Relaxed structures from a DFT study of these cases:
- tricarbonyl(cycloheptatriene)molybdenum adsorbed on a full inhibitor layer of butanethiol (bound by BuSH → C4H9S* + ½ H2; 5.9 per nm²) on bare Mo(110)
- the reaction [C4H9S]* + Mo(cht)(CO)3 → [C4H9S]Mo(cht)(CO)2* + CO (Mo(cht)(CO)3 = tricarbonyl(cycloheptatriene)molybdenum) at a full inhibitor layer of butanethiol (bound by BuSH → C4H9S* + ½ H2; 5.9 per nm²) on bare Mo(110)
- the reaction Mo(cht)(CO)3 → Mo(cht)(CO)2* + CO* (Mo(cht)(CO)3 = tricarbonyl(cycloheptatriene)molybdenum) at a full inhibitor layer of butanethiol (bound by BuSH → C4H9S* + ½ H2; 5.9 per nm²) on bare Mo(110)
- tricarbonyl(cycloheptatriene)molybdenum adsorbed on a full inhibitor layer of butanethiol (bound by BuSH → C4H9S* + ½ H2; 5.9 per nm²), less one molecule per cell, on bare Mo(110)
- the reaction Mo(cht)(CO)3 → Mo(cht)(CO)2* + CO* (Mo(cht)(CO)3 = tricarbonyl(cycloheptatriene)molybdenum) at a full inhibitor layer of butanethiol (bound by BuSH → C4H9S* + ½ H2; 5.9 per nm²), less one molecule per cell, on bare Mo(110)
- the reaction [C4H9S]* + Mo(cht)(CO)3 → [C4H9S]Mo(cht)(CO)2* + CO (Mo(cht)(CO)3 = tricarbonyl(cycloheptatriene)molybdenum) at a full inhibitor layer of butanethiol (bound by BuSH → C4H9S* + ½ H2; 5.9 per nm²), less one molecule per cell, on bare Mo(110)

They can include metastable forms and reference structures, such as a clean host or a free molecule. Learned potentials proposed many of the starting structures, and made any amorphous part.

A slab (C32H72Mo88S8), relaxed in r2SCAN+rVV10 with the first 44 atoms held:
200
Lattice="12.9631 0 0 -6.1003 11.8623 0 0 0 27.5" pbc="T T F"
Mo 6.482 0 6
Mo 9.15 0.539 6
Mo 11.819 1.078 6
Mo 1.525 1.618 6
Mo 4.194 2.157 6
Mo 6.863 2.696 6
Mo 9.532 3.235 6
Mo -0.762 3.774 6
Mo 1.906 4.314 6
Mo 4.575 4.853 6
Mo 7.244 5.392 6
Mo -3.05 5.931 6
Mo -0.381 6.47 6
Mo 2.288 7.01 6
Mo 4.957 7.549 6
Mo 7.625 8.088 6
Mo -2.669 8.627 6
Mo 0 9.166 6
Mo 2.669 9.706 6
Mo 5.338 10.245 6
Mo -4.957 10.784 6
Mo -2.288 11.323 6
Mo 0 0 8.223
Mo 2.669 0.539 8.223
Mo 5.338 1.078 8.223
Mo 8.007 1.618 8.223
Mo 10.676 2.157 8.223
Mo 0.381 2.696 8.223
Mo 3.05 3.235 8.223
Mo 5.719 3.774 8.223
Mo 8.388 4.314 8.223
Mo -1.906 4.853 8.223
Mo 0.763 5.392 8.223
Mo 3.431 5.931 8.223
Mo 6.1 6.47 8.223
Mo 8.769 7.01 8.223
Mo -1.525 7.549 8.223
Mo 1.144 8.088 8.223
Mo 3.813 8.627 8.223
Mo 6.482 9.166 8.223
Mo -3.813 9.706 8.223
Mo -1.144 10.245 8.223
Mo 1.525 10.784 8.223
Mo 4.194 11.323 8.223
Mo 11.815 1.106 10.444
Mo 4.213 2.142 10.43
Mo 6.851 2.706 10.433
Mo 7.249 5.383 10.424
Mo -0.383 6.49 10.409
Mo 2.306 6.983 10.447
Mo 0.004 9.161 10.441
Mo 2.654 9.723 10.423
Mo -2.315 11.339 10.409
Mo 6.519 0.001 10.472
Mo 9.146 0.524 10.462
Mo 1.522 1.635 10.488
Mo 9.524 3.216 10.473
Mo -0.762 3.779 10.467
Mo 1.92 4.319 10.466
Mo 4.545 4.852 10.48
Mo -3.026 5.939 10.458
Mo 4.959 7.543 10.451
Mo 7.628 8.087 10.471
Mo -2.672 8.639 10.476
Mo 5.355 10.244 10.47
Mo -4.978 10.778 10.469
Mo 3.808 8.628 12.541
Mo -1.15 10.27 12.544
Mo 2.657 0.507 12.61
Mo 5.318 1.046 12.595
Mo 10.733 2.188 12.602
Mo 0.328 2.657 12.631
Mo 5.738 3.77 12.576
Mo 8.471 4.378 12.623
Mo -1.893 4.859 12.594
Mo 0.754 5.388 12.593
Mo 6.169 6.476 12.584
Mo 8.753 6.982 12.605
Mo 1.147 8.069 12.552
Mo -3.749 9.691 12.641
Mo 4.186 11.347 12.573
Mo 0.047 0.004 12.668
Mo -1.492 7.519 12.715
Mo 6.409 9.179 12.745
Mo 7.951 1.638 12.761
Mo 3.104 3.192 12.753
Mo 3.475 5.969 12.765
Mo 1.499 10.754 12.76
S 0.111 9.332 14.342
S 8.84 0.159 14.449
S 7.236 3.357 14.404
S 2.098 4.637 14.397
S 4.802 7.47 14.381
S 3.901 1.559 14.522
S -3.112 8.079 14.497
S 7.217 10.534 14.665
H 0.001 2.536 15.254
H -3.011 11.408 15.568
H 9.213 6.131 15.704
H 10.766 3.519 15.808
H 7.971 7.399 15.832
C 3.139 0.582 15.916
C 9.042 7.189 15.912
H 5.54 11.755 15.905
H 2.114 0.947 16.018
H -0.171 4.973 15.998
H 5.238 10.015 15.979
H 7.131 0.503 16.051
C 7.469 3.941 16.14
H 7.436 5.029 16.054
H 3.359 6.771 16.13
C 4.142 7.529 16.123
C 6.009 10.783 16.06
C 8.219 0.503 16.163
C 1.864 4.344 16.227
H 3.662 8.509 16.191
H -1.313 9.538 16.226
C -0.223 9.469 16.157
H 10.833 1.838 16.332
C -0.206 2.845 16.294
H 8.539 1.525 16.368
H 8.479 3.652 16.445
C 11.253 2.831 16.509
H 2.441 3.446 16.461
H 0.209 10.418 16.478
C 0.389 4.218 16.567
H -0.161 7.374 16.576
H 2.319 5.2 16.73
H 5.428 3.815 16.773
H 1.383 8.176 16.77
H 0.281 2.097 16.933
C 0.307 8.294 16.947
H 4.969 0.401 17.022
H 2.332 10.401 17.04
H 6.342 2.347 17.055
C 6.407 3.437 17.095
H 5.705 6.389 17.058
C 3.93 0.699 17.207
C 5.144 7.314 17.234
H 5.874 8.13 17.239
H -2.276 7.432 17.262
C -3.356 7.607 17.251
C 2.6 11.441 17.259
H -5.39 11.47 17.327
H 3.689 11.478 17.311
H -3.506 8.684 17.389
H 7.302 9.75 17.429
C 6.783 10.717 17.362
H 3.962 1.741 17.544
H 10.994 3.135 17.53
H 0.255 4.46 17.629
H -2.849 10.652 17.913
H 9.17 5.777 18.289
H 7.868 6.949 18.317
C -2.773 11.676 18.296
C 8.955 6.847 18.4
C 0.038 8.472 18.439
H 11.518 0.028 18.539
H 2.302 0.139 18.487
C 6.711 3.89 18.518
H 6.816 4.978 18.527
H 0.904 11.778 18.531
C 8.094 0.012 18.595
H 3.794 6.351 18.603
C 4.421 7.25 18.582
H 3.731 8.101 18.645
H -1.021 8.71 18.59
H 5.153 10.162 18.646
C 5.936 10.927 18.61
H 8.288 1.082 18.738
H 7.691 3.498 18.817
H 0.592 9.345 18.798
H -0.175 6.378 18.936
H 1.467 6.993 19.128
H 4.671 3.849 19.249
C 0.41 7.244 19.255
C 5.656 3.461 19.525
H -0.969 11.353 19.464
H 5.582 2.372 19.57
C -2.004 11.671 19.609
H 2.42 10.025 19.663
H 6.009 6.397 19.798
C -3.553 7.329 19.77
C 5.346 7.264 19.791
H 5.972 8.159 19.795
C 2.518 11.106 19.801
H -2.476 7.197 19.9
H -3.772 8.393 19.9
C 6.755 10.893 19.894
H -5.515 11.735 19.942
H 7.35 9.978 19.956
H 3.575 11.317 19.972
H 4.111 0.8 20.064
H 0.229 7.398 20.321
H -2.459 10.984 20.326
H 5.889 3.824 20.529
H 8.907 6.783 20.572
H 4.776 7.252 20.722
H 1.974 11.375 20.709
H 6.119 10.937 20.781
